Relaxed point defects in In2Ge2O7 (C2/m)

Each is one defect in a periodic cell, named by the atoms that it adds and removes. Nearby atoms may have rearranged, and its site needn't be the most stable one. Unless it was free, the lattice is the bulk crystal's, which may come from another functional.

N in place of one O atom (Ge12In12NO41, charge -1), loosely relaxed in r2SCAN:
66
Lattice="2.1418 0 -9.6541 1.0709 -8.8242 -4.827 -10.0512 -4.4121 -0.0045" pbc="T T T"
O -5.463 -11.785 -13.456
O -2.122 -10.241 -13.516
O 0.364 -8.798 -13.235
Ge -2.372 -8.814 -12.503
O -3.935 -8.821 -11.729
Ge -5.682 -8.806 -11.612
Ge 0.97 -8.801 -11.573
O -1.344 -8.828 -11.061
O 1.649 -4.413 -10.932
O -6.034 -10.281 -10.72
O -6.017 -7.326 -10.703
O 0.694 -7.298 -10.665
O -2.589 -5.897 -10.725
In -4.592 -11.528 -9.729
In -1.267 -7.138 -9.655
In -4.611 -6.098 -9.667
In -1.198 -1.668 -9.663
In 2.085 -6.12 -9.639
In 2.098 -2.729 -9.631
O -6.541 -11.73 -8.652
O -3.266 -7.411 -8.691
O -3.248 -10.324 -8.597
O -6.61 -5.84 -8.649
O 0.038 -5.835 -8.602
O 0.094 -2.964 -8.601
O -3.977 -4.424 -8.489
O -0.971 -8.85 -8.37
O -7.454 -8.839 -8.423
Ge -3.451 -8.844 -7.664
O 1.566 -8.87 -7.561
Ge -6.789 -4.401 -7.608
Ge -0.267 -4.399 -7.6
O -5.034 -8.82 -6.92
Ge -0.036 -8.846 -6.852
Ge -6.791 -8.834 -6.789
O -8.375 -4.344 -6.849
O -1.803 -4.339 -6.797
Ge -3.665 -4.392 -6.721
O -2.482 -8.817 -6.173
N -5.613 -4.42 -6.24
O 0.853 -4.418 -6.21
O -7.015 -10.336 -5.873
O -0.224 -7.37 -5.895
O -7.044 -7.335 -5.894
O -3.603 -5.98 -5.864
O -3.671 -2.779 -5.91
O -0.317 -1.498 -5.865
In -8.932 -10.528 -4.852
In -8.96 -7.103 -4.854
In -5.601 -6.113 -4.89
In -5.609 -11.557 -4.847
In -2.212 -7.095 -4.849
In -2.268 -1.745 -4.842
O -4.259 -7.35 -3.784
O -7.553 -5.94 -3.804
O -0.789 -5.909 -3.794
O -0.842 -2.935 -3.784
O -8.544 -8.809 -3.56
O -5.511 -4.397 -3.431
Ge -7.79 -4.422 -2.924
Ge -1.166 -4.428 -2.899
O -2.919 -4.491 -2.84
Ge -4.467 -4.427 -2.014
O -7.156 -4.408 -1.276
O -1.352 -1.487 -1.054
O -4.656 -2.966 -1.04

N in place of one O atom (Ge12In12NO41, charge +1), loosely relaxed in r2SCAN:
66
Lattice="2.1418 0 -9.6541 1.0709 -8.8242 -4.827 -10.0512 -4.4121 -0.0045" pbc="T T T"
O -5.37 -11.719 -13.453
O -2.153 -10.265 -13.425
O 0.418 -8.796 -13.191
Ge -2.402 -8.789 -12.478
O -7.215 -13.078 -11.621
Ge -5.688 -8.789 -11.584
Ge 1.077 -8.759 -11.555
O -3.937 -8.669 -11.634
O -1.384 -8.892 -11.017
O 1.521 -4.367 -10.913
O -2.596 -5.902 -10.782
O -6.097 -7.301 -10.709
O -6.098 -10.217 -10.644
O 0.658 -7.295 -10.624
In -1.288 -7.115 -9.67
In -4.62 -6.168 -9.744
In 1.983 -6.026 -9.622
In 2.099 -2.663 -9.603
In -1.213 -1.65 -9.606
In -4.832 -11.271 -9.32
O -2.97 -10.435 -8.805
O -3.23 -7.402 -8.7
O -6.56 -5.799 -8.562
O -3.939 -4.545 -8.563
O -6.756 -11.706 -8.542
O -0.09 -5.738 -8.546
O 0.168 -2.839 -8.546
O -7.617 -8.79 -8.327
O -1.092 -8.804 -8.237
Ge -3.214 -8.933 -7.797
O -5.004 -9.339 -7.726
Ge -6.727 -4.305 -7.602
Ge -0.147 -4.266 -7.567
Ge -6.541 -8.874 -6.911
Ge -3.309 -4.567 -6.941
Ge 0.034 -8.859 -6.835
O -1.734 -3.813 -6.798
O -4.424 -3.376 -6.189
O -2.763 -8.839 -6.087
O 0.813 -4.374 -6.1
O -3.504 -6.01 -5.974
N -5.719 -4.134 -6.026
O -6.893 -10.265 -5.872
O -6.705 -7.407 -5.94
O -0.156 -7.38 -5.892
O -0.197 -1.441 -5.821
In -5.58 -11.577 -4.871
In -8.865 -10.494 -4.856
In -2.172 -7.153 -4.813
In -8.839 -7.113 -4.843
In -5.494 -6.013 -4.848
In -2.092 -1.702 -4.845
O -7.45 -5.925 -3.87
O -4.198 -7.335 -3.777
O -0.764 -5.921 -3.799
O -0.812 -2.971 -3.823
O -8.508 -8.807 -3.541
O -5.584 -4.282 -3.337
O -2.958 -4.517 -2.978
Ge -7.838 -4.467 -2.916
Ge -1.189 -4.44 -2.918
O 0.445 -0.34 -2.875
Ge -4.421 -4.41 -2.012
O -7.309 -4.429 -1.237
O -4.624 -2.979 -0.996
O -1.401 -1.45 -1.022

N in place of one O atom (Ge12In12NO41, charge +3), loosely relaxed in r2SCAN:
66
Lattice="2.1418 0 -9.6541 1.0709 -8.8242 -4.827 -10.0512 -4.4121 -0.0045" pbc="T T T"
O -1.999 -10.333 -13.517
O 0.458 -8.82 -13.234
N -6.496 -12.066 -13.092
Ge -2.472 -8.908 -12.58
O 2.568 -7.884 -12.431
O -4.06 -9.118 -11.954
Ge -5.819 -8.938 -11.603
Ge 0.429 -8.803 -11.488
O -1.404 -8.83 -11.11
O 2.121 -4.514 -11.019
O -5.949 -10.492 -10.745
O -5.902 -7.39 -10.74
O -2.616 -5.915 -10.675
O 0.72 -7.322 -10.617
In -4.539 -6.177 -9.78
In -7.828 -7.189 -9.694
In -1.059 -1.708 -9.701
In -4.519 -11.572 -9.623
In -7.84 -10.629 -9.56
In -1.231 -7 -9.503
O -3.204 -10.258 -8.682
O 0.297 -2.92 -8.682
O -6.409 -6.059 -8.555
O 0.285 -5.883 -8.559
O -6.348 -11.717 -8.452
O -3.306 -7.346 -8.548
O -1.007 -8.793 -8.38
O -7.428 -8.861 -8.344
O -4.503 -4.185 -8.224
O -1.871 -4.473 -7.814
Ge -0.094 -4.36 -7.756
O 1.498 -8.63 -7.664
Ge -6.202 -4.552 -7.714
Ge -3.473 -8.86 -7.637
Ge -0.065 -8.792 -6.865
O -5.016 -9.225 -6.798
Ge -3.305 -4.392 -6.826
Ge -6.751 -8.85 -6.729
O -2.477 -8.863 -6.17
O 0.582 -4.264 -6.147
O -3.679 -5.881 -5.957
O -6.241 -4.48 -5.983
O -0.361 -7.31 -5.948
O -7.015 -7.377 -5.803
O -3.572 -2.979 -5.829
O -0.32 -1.488 -5.835
O -7.151 -10.316 -5.736
In -5.384 -11.306 -5.253
In 0.897 -5.984 -4.967
In -2.309 -7.148 -4.877
In -8.965 -7.054 -4.756
In -5.623 -6.145 -4.771
In -2.29 -1.736 -4.727
O -1.048 -5.738 -3.971
O -4.257 -7.434 -3.833
O -7.529 -5.893 -3.683
O -0.892 -2.873 -3.651
O -8.67 -8.845 -3.575
O -5.016 -4.469 -3.56
Ge -7.893 -4.396 -2.817
Ge -1.07 -4.421 -2.809
Ge -4.277 -4.489 -1.978
O -2.546 -4.554 -1.86
O -7.215 -4.359 -1.17
O -4.58 -2.952 -1.146
O -1.204 -1.414 -1.033

N in place of one O atom (Ge12In12NO41, atomic moments summing to 0.7 μB), loosely relaxed in r2SCAN:
66
Lattice="2.1418 0 -9.6541 1.0709 -8.8242 -4.827 -10.0512 -4.4121 -0.0045" pbc="T T T"
N -5.507 -11.802 -13.451
O -2.13 -10.264 -13.441
O 0.4 -8.8 -13.243
Ge -2.385 -8.816 -12.462
Ge -5.686 -8.81 -11.602
O -3.923 -8.794 -11.63
Ge 0.902 -8.847 -11.548
O -1.324 -8.845 -11.04
O 1.707 -4.439 -10.953
O -6.014 -10.355 -10.798
O -6.028 -7.353 -10.659
O 0.701 -7.309 -10.679
O -2.578 -5.878 -10.739
In -4.576 -11.481 -9.677
In -1.237 -7.122 -9.658
In 2.078 -2.732 -9.652
In -1.22 -1.645 -9.666
In -4.606 -6.138 -9.646
In 2.1 -6.146 -9.643
O -3.149 -7.326 -8.665
O -6.49 -11.703 -8.638
O -3.146 -10.346 -8.614
O -6.629 -5.861 -8.609
O 0.085 -5.867 -8.606
O 0.08 -2.951 -8.648
O -7.694 -8.837 -8.363
O -4.036 -4.465 -8.41
O -1.035 -8.845 -8.3
O -5.152 -8.781 -7.662
Ge -3.39 -8.822 -7.738
O 1.577 -8.808 -7.678
Ge -6.908 -4.459 -7.567
Ge -0.111 -4.399 -7.642
Ge -6.72 -8.814 -6.871
Ge 0.027 -8.825 -6.874
Ge -3.431 -4.418 -6.757
O -1.665 -4.416 -6.831
O -8.427 -4.54 -6.705
O -5.803 -4.42 -6.176
O 0.885 -4.379 -6.168
O -2.766 -8.795 -6.086
O -6.896 -10.274 -5.893
O -0.249 -7.361 -5.918
O -6.914 -7.341 -5.91
O -3.704 -2.893 -5.886
O -0.387 -1.57 -5.876
O -3.667 -5.904 -5.812
In -8.939 -10.48 -4.88
In -8.923 -7.068 -4.869
In -5.611 -11.566 -4.798
In -2.222 -7.103 -4.846
In -5.589 -6.116 -4.812
In -2.269 -1.776 -4.804
O -7.523 -5.934 -3.794
O -0.821 -5.872 -3.835
O -0.801 -2.911 -3.753
O -4.243 -7.356 -3.748
O -8.488 -8.783 -3.572
O -5.5 -4.379 -3.436
Ge -7.758 -4.404 -2.918
Ge -1.154 -4.411 -2.898
O -2.907 -4.372 -2.811
Ge -4.456 -4.399 -2.001
O -7.215 -4.425 -1.235
O -1.352 -1.442 -1.063
O -4.707 -2.952 -1.018

N in place of one O atom (Ge12In12NO41, charge +2, atomic moments summing to 0.7 μB), loosely relaxed in r2SCAN:
66
Lattice="2.1418 0 -9.6541 1.0709 -8.8242 -4.827 -10.0512 -4.4121 -0.0045" pbc="T T T"
O -2.105 -10.302 -13.48
O 0.373 -8.811 -13.3
N -6.66 -12.257 -13.042
Ge -2.416 -8.843 -12.528
O 2.628 -8.076 -11.985
O -3.962 -8.728 -11.744
Ge -5.758 -8.856 -11.602
Ge 0.7 -8.692 -11.587
O -1.277 -8.814 -11.132
O 2.111 -4.486 -11.056
O -6.002 -7.286 -10.798
O -5.861 -10.358 -10.672
O -2.61 -5.898 -10.658
O 0.663 -7.222 -10.63
In -4.554 -6.206 -9.798
In -7.861 -7.172 -9.664
In -1.104 -1.718 -9.668
In -4.5 -11.572 -9.622
In -7.834 -10.605 -9.635
In -1.225 -7.039 -9.533
O -3.139 -10.319 -8.679
O -3.327 -7.397 -8.587
O 0.268 -5.889 -8.567
O 0.277 -2.92 -8.628
O -6.399 -11.762 -8.533
O -6.385 -6.103 -8.512
O -1.023 -8.808 -8.372
O -7.478 -8.879 -8.343
O -4.545 -4.165 -8.27
O -1.888 -4.435 -7.829
Ge -3.471 -8.911 -7.671
Ge -6.276 -4.535 -7.745
Ge -0.104 -4.395 -7.726
O 1.481 -8.736 -7.635
O -5.045 -9.325 -6.894
Ge -0.093 -8.803 -6.851
Ge -3.343 -4.366 -6.868
Ge -6.763 -8.916 -6.743
O -2.529 -8.884 -6.176
O 0.538 -4.352 -6.095
O -0.397 -7.277 -6.009
O -3.66 -5.861 -5.986
O -6.088 -4.469 -6.013
O -3.548 -2.945 -5.869
O -0.179 -1.375 -5.85
O -6.986 -7.428 -5.827
O -7.193 -10.375 -5.742
In -5.443 -11.348 -5.195
In -2.32 -7.145 -4.927
In -8.938 -7.108 -4.805
In -5.615 -6.147 -4.797
In 0.883 -6.104 -4.833
In -2.21 -1.681 -4.832
O -4.236 -7.406 -3.86
O -1.061 -5.805 -3.871
O -0.869 -2.917 -3.755
O -7.52 -5.908 -3.743
O -8.526 -8.887 -3.601
O -5.035 -4.466 -3.543
Ge -7.907 -4.427 -2.855
Ge -1.111 -4.402 -2.815
Ge -4.313 -4.461 -1.955
O -2.579 -4.384 -1.86
O -7.201 -4.386 -1.221
O -4.638 -2.948 -1.088
O -1.26 -1.434 -1.029
